Relaxed surfaces of SiB3Na3O8 (P-4)

Miller indices refer to the conventional cell with roughly a = 4.6 Å, c = 6.5 Å. A slab's termination, or an adsorbate's site, needn't be the most stable one. Unless it was free, the lattice is the bulk crystal's, which may come from another functional.

A (001) slab (6 B, 6 Na, 16 O and 2 Si atoms), relaxed in r2SCAN with the first 12 atoms held:
30
Lattice="4.6251 0 0 0 4.6251 0 0 0 28.1754" pbc="T T F"
O 0.526 1.21 12.446
O 4.099 3.415 12.446
Na 2.313 0 13.22
B 0 2.313 13.294
O 3.492 1.785 14.088
O 1.133 2.84 14.088
Na 0 0 14.853
B 2.313 2.313 14.853
O 1.785 1.133 15.618
O 2.84 3.492 15.618
B 2.313 0 16.412
Na 0 2.313 16.486
Na 0.011 0.157 7.839
O 0.733 2.559 7.961
B 1.872 2.364 8.597
O 2.409 1.045 8.712
O 2.601 3.363 9.283
B 2.201 0.053 9.77
Na 4.31 2.28 9.964
O 0.76 4.568 10.196
O 2.994 0.494 10.958
Si 4.453 0.077 11.516
O 3.424 0.485 17.252
O 1.211 4.132 17.283
Si 0.044 0.122 18.212
O 0.439 1.546 18.887
O 4.352 3.725 19.431
B 4.162 2.324 19.66
O 3.251 1.912 20.491
Na 2.413 4.397 20.51

A (110) slab (24 B, 24 Na, 64 O and 8 Si atoms), relaxed in r2SCAN:
120
Lattice="6.5409 0 0 0 13.3554 0 0 0 27.9018" pbc="T T F"
O 1.954 4.145 6.964
Si 0.158 0.104 7.079
B 3.017 3.56 7.287
Na 6.277 3.676 7.336
O 4.066 2.987 7.684
Na 1.306 6.17 7.691
O 1.828 9.195 7.925
O 5.871 12.437 7.954
O 0.652 8.242 8.077
O 0.568 1.361 8.217
O 5.626 5.923 8.182
Na 4.931 8.657 8.344
Na 1.804 11.334 8.622
O 4.107 10.778 8.726
Na 4.958 1.402 9.05
B 5.169 11.517 9.143
B 1.608 8.44 9.162
B 1.362 1.483 9.344
B 5.436 5.241 9.285
O 2.641 7.391 9.315
O 2.553 0.748 9.4
O 6.24 4.142 9.606
O 6.347 10.885 9.712
O 4.698 12.675 10.119
O 4.337 5.46 10.185
O 1.081 2.337 10.355
O 1.24 9.038 10.373
Na 3.158 3.459 10.468
Si 3.199 6.564 10.603
Na 3.331 9.941 10.646
Si 3.298 13.257 10.641
B 6.457 3.325 10.787
B 0.1 9.964 10.777
O 5.233 2.575 11.113
O 2.192 12.184 11.079
O 1.984 5.711 11.236
O 5.402 9.242 11.177
O 3.805 7.55 11.73
O 3.673 0.928 11.836
O 0.39 4.029 11.96
O 0.609 10.64 12.024
Na 5.037 11.57 12.174
B 4.822 1.754 12.293
B 4.949 8.38 12.259
B 1.745 11.489 12.327
Na 1.671 1.612 12.404
B 1.583 4.825 12.358
Na 4.779 4.935 12.448
Na 1.731 8.197 12.419
O 6.003 0.911 12.711
O 2.718 3.974 12.712
O 6.074 7.498 12.712
O 2.935 10.778 12.817
O 1.316 12.502 13.36
O 4.423 2.523 13.475
O 4.471 9.096 13.468
O 1.18 5.626 13.553
B 3.201 3.262 13.947
Na 0.003 9.825 13.948
Si 0.015 13.3 13.9
Na 6.538 3.147 13.954
Si 6.526 6.622 14.001
B 3.34 9.939 13.955
O 5.361 12.304 14.349
O 2.07 2.418 14.434
O 2.118 9.201 14.427
O 5.225 5.825 14.542
O 3.606 4.1 15.085
O 0.467 0.821 15.19
O 0.538 7.589 15.191
O 3.823 10.651 15.189
Na 4.81 1.52 15.483
Na 4.87 8.289 15.498
B 4.958 11.503 15.544
Na 1.762 11.613 15.454
B 1.592 1.702 15.643
B 4.796 4.812 15.575
B 1.719 8.432 15.609
Na 1.504 4.892 15.728
O 5.932 3.962 15.878
O 6.151 10.707 15.941
O 2.868 7.606 16.066
O 2.736 0.872 16.172
O 1.139 2.564 16.725
O 4.557 12.389 16.666
O 4.349 5.506 16.823
O 1.308 9.253 16.789
B 6.441 3.287 17.124
B 0.084 10.002 17.114
Na 3.21 3.264 17.256
Si 3.243 6.579 17.261
Si 3.342 13.242 17.299
Na 3.383 10.136 17.434
O 5.301 2.361 17.529
O 5.46 9.015 17.547
O 2.204 12.137 17.716
O 1.843 5.997 17.783
O 0.194 4.207 18.19
O 0.301 10.82 18.296
O 3.988 7.426 18.502
O 3.9 0.713 18.587
B 5.179 8.161 18.558
B 1.105 11.918 18.616
B 4.933 1.762 18.74
B 1.372 4.839 18.758
Na 1.583 8.079 18.851
O 2.433 4.1 19.176
Na 4.736 4.656 19.28
Na 1.61 1.979 19.558
O 5.972 8.039 19.685
O 0.915 12.601 19.72
O 5.889 1.565 19.825
O 0.67 5.759 19.948
O 4.713 2.518 19.977
O 2.475 9.665 20.217
Na 5.235 12.848 20.211
B 3.524 10.238 20.614
Na 0.264 10.353 20.565
Si 6.383 6.782 20.822
O 4.587 10.823 20.938

A (112) slab (15 B, 15 Na, 40 O and 5 Si atoms), relaxed in r2SCAN with the first 30 atoms held:
75
Lattice="6.5409 0 0 0 9.3475 0 0 0 26.6917" pbc="T T F"
O 0.461 4.569 12.141
O 4.498 6.925 12.083
O 4.477 2.355 12.215
O 0.483 0 12.273
O 2.809 3.97 12.753
O 2.043 6.249 12.773
O 2.064 1.709 12.874
O 2.787 8.777 12.854
B 1.635 4.837 13.003
Na 4.906 0.268 13.105
Na 0 2.579 13.08
B 3.27 2.579 13.08
Na 4.906 4.89 13.055
Si 3.27 7.252 13.08
B 1.635 0.321 13.157
O 1.228 4.637 14.419
O 3.732 2.281 14.477
O 1.207 0.066 14.551
O 3.754 7.059 14.609
O 6.08 1.681 15.09
O 5.313 3.96 15.11
O 6.058 6.489 15.191
O 5.334 8.768 15.21
B 4.906 2.548 15.339
B 0 0.29 15.416
Na 3.27 0.29 15.416
Na 1.635 2.601 15.391
Si 0 4.964 15.416
Na 1.635 7.327 15.442
B 4.906 7.38 15.493
Na 4.774 0.071 6.815
O 4.396 2.163 7.37
O 0.374 9.33 7.533
O 4.06 7.439 7.571
O 2.77 4.148 8.15
O 1.84 1.744 8.245
Na 6.297 2.855 8.219
Na 6.306 7.255 8.169
B 1.161 0.522 8.409
Si 3.264 2.567 8.359
O 2.011 6.346 8.489
B 3.4 6.895 8.539
B 1.887 4.997 8.755
O 1.041 4.468 9.711
O 1.251 0.032 9.773
O 3.81 6.729 9.872
O 3.68 2.464 9.954
O 5.316 8.508 10.45
O 6.001 1.742 10.481
O 6.173 6.278 10.473
O 5.323 4.032 10.571
Si 6.481 0.212 10.739
B 4.984 7.102 10.697
Na 1.665 7.331 10.713
Na 1.649 2.457 10.791
B 4.848 2.648 10.818
Na 3.299 4.784 10.757
B 6.475 4.879 10.765
O 4.409 2.284 16.704
O 0.555 9.326 16.839
O 0.56 4.658 16.887
O 4.463 7.291 16.933
B 1.754 0.419 17.372
B 3.148 7.552 17.382
O 2.902 8.991 17.523
O 1.942 1.747 17.575
O 2.14 6.768 17.556
O 2.724 4.107 17.791
Si 3.369 2.637 17.927
Na 5.117 0.474 17.968
B 1.425 4.578 18.046
Na 6.486 6.617 18.096
O 4.114 2.181 19.238
O 0.851 4.788 19.211
Na 5.743 3.532 19.821

A (100) slab (9 B, 9 Na, 24 O and 3 Si atoms), relaxed in r2SCAN with the first 17 atoms held:
45
Lattice="4.6251 0 0 0 6.6777 0 0 0 28.7723" pbc="T T F"
O 2.84 2.574 12.035
O 4.099 5.746 12.112
O 1.133 4.104 12.687
Na 0 1.706 13.215
B 2.313 3.339 13.215
B 0 4.898 13.215
O 3.492 4.104 13.742
O 0.526 5.746 14.317
O 1.785 2.574 14.394
O 3.415 0.932 15.001
Si 0 0 15.527
B 2.313 1.78 15.527
Na 0 3.339 15.527
Na 2.313 4.972 15.527
O 1.21 0.932 16.054
O 2.84 2.574 16.66
O 4.099 5.746 16.737
Na 0.312 2.175 7.114
O 2.724 2.467 7.575
O 0.996 4.093 8.1
B 2.319 3.347 8.512
B 0.062 4.777 8.788
O 3.367 4.462 8.931
O 0.518 5.819 9.648
O 1.886 2.787 9.879
O 3.236 0.852 10.391
Na 4.415 2.955 10.455
Si 4.531 0.036 10.853
B 2.238 1.822 10.877
Na 2.25 4.939 10.855
O 1.044 1.065 11.38
O 1.051 3.975 17.405
B 2.37 3.562 17.507
B 4.567 4.909 17.889
Na 2.342 0.44 18.212
O 3.312 4.192 18.298
O 0.426 5.755 18.949
Na 2.903 3.461 20.487
Si 0.689 5.323 20.527
O 2.738 1.291 20.653
O 0.473 3.799 20.818
O 2.26 5.641 20.888
B 3.101 0.062 20.971
O 4.413 6.412 21.374
Na 0.633 1.786 21.533
